Relaxed crystal structures

ZnTe (Pa-3), relaxed in r2SCAN+rVV10:
{"group": "Pa-3", "cell": {"a": 7.457}, "sites": [["Zn", "8c", 0.3452, 0.3452, 0.3452], ["Te", "8c", 0.1436, 0.1436, 0.1436]]}

HgZn3Te4 (P3m1), relaxed in r2SCAN+rVV10:
{"group": "P3m1", "cell": {"a": 4.358, "c": 14.445}, "sites": [["Hg", "1b", "1/3", "2/3", 0], ["Te", "1b", "1/3", "2/3", 0.1928], ["Zn", "1c", "2/3", "1/3", 0.2515], ["Te", "1c", "2/3", "1/3", 0.4345], ["Zn", "1b", "1/3", "2/3", 0.4945], ["Te", "1b", "1/3", "2/3", 0.6772], ["Zn", "1c", "2/3", "1/3", 0.7362], ["Te", "1c", "2/3", "1/3", 0.9182]]}

HgZn3Te4 (Pm), relaxed in r2SCAN+rVV10:
{"group": "Pm", "cell": {"a": 7.57, "b": 4.354, "c": 7.196, "beta": 90.03}, "sites": [["Hg", "1a", 0, 0, 0], ["Zn", "1b", 0.4945, 0.5, -0.0064], ["Zn", "1a", 0.3346, 0, 0.4922], ["Zn", "1b", 0.8236, 0.5, 0.4909], ["Te", "1a", -0.0023, 0, 0.3882], ["Te", "1b", 0.4946, 0.5, 0.3615], ["Te", "1a", 0.3445, 0, 0.8603], ["Te", "1b", 0.8133, 0.5, 0.8564]]}

HgZn3Te4 (Pmc21), relaxed in r2SCAN+rVV10:
{"group": "Pmc2_1", "cell": {"a": 4.351, "b": 15.163, "c": 7.191}, "sites": [["Hg", "2a", 0, 0.9147, 0], ["Zn", "2b", 0.5, 0.1761, -0.0073], ["Zn", "2a", 0, 0.4177, -0.0092], ["Zn", "2b", 0.5, 0.6592, -0.0079], ["Te", "2a", 0, 0.9077, 0.388], ["Te", "2b", 0.5, 0.1798, 0.3577], ["Te", "2a", 0, 0.4194, 0.3616], ["Te", "2b", 0.5, 0.6616, 0.3614]]}
